Relaxed structures: P63/mmc Mo2GaC(10-10) on Fm-3m HfN(100)

1 cell of Mo2GaC(10-10) on 4 of HfN(100), with [1-210] along [011]; the film is strained by +4.8% and −2.6% in the plane and −0.4% along its normal. The learned potential PET-MAD placed the film on the substrate, for up to three pairs of terminations. DFT then relaxed up to 6 Å on each side of the interface, with the rest of the substrate held and the rest of the film rigid, and the same atoms of each slab alone.

The interface (10 C, 10 Ga, 24 Hf, 20 Mo and 24 N atoms), relaxed in r2SCAN+rVV10:
88
Lattice="3.192 0 0 0 12.7679 0 0 0 40.32" pbc="T T F"
N 0.007 0 7.097
N 0.007 3.192 7.097
N 0.007 6.384 7.097
N 0.007 9.576 7.097
Hf 1.601 1.596 7.298
Hf 1.601 4.788 7.298
Hf 1.601 7.98 7.298
Hf 1.601 11.172 7.298
N 1.6 1.595 9.436
N 1.6 4.787 9.436
N 1.6 7.979 9.436
N 1.6 11.171 9.436
Hf 0.002 -0.001 9.457
Hf 0.002 3.191 9.457
Hf 0.002 6.383 9.457
Hf 0.002 9.575 9.457
N 0 0 11.709
Hf 1.596 1.596 11.709
N 0 3.192 11.709
Hf 1.596 4.788 11.709
N 0 6.384 11.709
Hf 1.596 7.98 11.709
N 0 9.576 11.709
Hf 1.596 11.172 11.709
N 1.595 1.583 13.913
N 1.595 4.801 13.913
Hf 3.192 3.192 14.01
Hf 3.191 6.39 13.985
N 1.595 7.981 13.952
Hf 3.191 9.576 13.981
N 1.595 11.171 13.952
Hf 3.191 12.762 13.985
Hf 1.595 1.6 16.171
Hf 1.595 4.785 16.171
Hf 1.595 7.971 16.222
Hf 1.595 11.182 16.222
N 3.191 0.019 16.293
N 3.191 3.193 16.327
N 3.191 6.366 16.294
N 3.191 9.576 16.288
N 1.595 1.645 18.42
N 1.595 4.741 18.421
N 1.595 7.971 18.377
N 1.595 11.182 18.377
Hf 3.191 3.193 18.477
Hf 3.191 0.087 18.609
Hf 3.191 6.298 18.609
Hf 3.191 9.577 18.565
Mo 1.595 7.738 20.516
Mo 1.595 11.417 20.517
C 3.191 0.03 21.026
C 3.191 6.357 21.027
Ga 3.191 9.578 21.347
Mo 1.595 1.128 21.941
Mo 1.595 5.26 21.942
Ga 3.19 3.194 22.639
Mo 3.19 7.392 22.927
Mo 3.191 11.764 22.927
Ga 1.595 9.578 23.295
C 1.595 0.225 23.719
C 1.594 6.164 23.72
Mo 3.19 1.211 24.705
Mo 3.19 5.179 24.707
Ga 3.191 9.578 25.279
Ga 1.593 3.194 25.521
Mo 1.594 7.517 25.562
Mo 1.595 11.64 25.56
C 3.191 0.003 26.425
C 0 6.388 26.426
Mo 1.596 1.131 27.29
Mo 1.593 5.258 27.29
Ga 1.595 9.578 27.331
Ga 3.191 3.195 28.093
Mo 3.19 7.586 28.146
Mo 3.19 11.568 28.142
C 1.595 6.502 29.063
C 1.594 12.65 29.065
Mo 3.191 1.092 29.852
Mo 3.191 5.295 29.855
Ga 0.003 9.58 30.235
Ga 1.59 3.195 30.474
Mo 1.596 7.439 30.841
Mo 1.595 11.712 30.837
C 3.19 6.39 31.803
C 0 12.766 31.8
Mo 1.596 1.311 32.236
Mo 1.594 5.079 32.234
Ga 0.007 3.189 33.322

The strained slab of P63/mmc Mo2GaC(10-10) alone (10 C, 10 Ga and 20 Mo atoms), relaxed in r2SCAN+rVV10:
40
Lattice="3.192 0 0 0 12.7679 0 0 0 26.88" pbc="T T F"
Ga 3.19 9.582 6.663
Mo 1.594 7.626 7.586
Mo 1.595 11.539 7.586
C 3.19 0.049 8.067
C 3.19 6.348 8.068
Mo 1.594 1.1 9.05
Mo 1.594 5.298 9.052
Ga 1.594 9.583 9.253
Ga 3.19 3.199 9.736
Mo 3.19 7.464 9.972
Mo 3.19 11.702 9.972
C 1.594 0.112 10.799
C 1.593 6.286 10.799
Mo 3.189 1.199 11.722
Mo 3.189 5.199 11.723
Ga 3.19 9.582 11.692
Ga 1.593 3.198 12.533
Mo 1.593 7.521 12.575
Mo 1.594 11.645 12.572
C 3.19 0.007 13.437
C 3.192 6.393 13.438
Mo 1.595 1.135 14.302
Mo 1.593 5.262 14.302
Ga 1.594 9.582 14.343
Ga 3.19 3.199 15.106
Mo 3.189 7.591 15.158
Mo 3.189 11.572 15.154
C 1.594 6.506 16.075
C 1.593 12.655 16.077
Mo 3.19 1.097 16.864
Mo 3.19 5.299 16.868
Ga 0.002 9.584 17.248
Ga 1.589 3.199 17.486
Mo 1.594 11.716 17.849
Mo 1.595 7.443 17.853
C 3.191 0.002 18.813
C 3.189 6.395 18.816
Mo 1.596 1.315 19.248
Mo 1.593 5.083 19.247
Ga 0.006 3.194 20.335
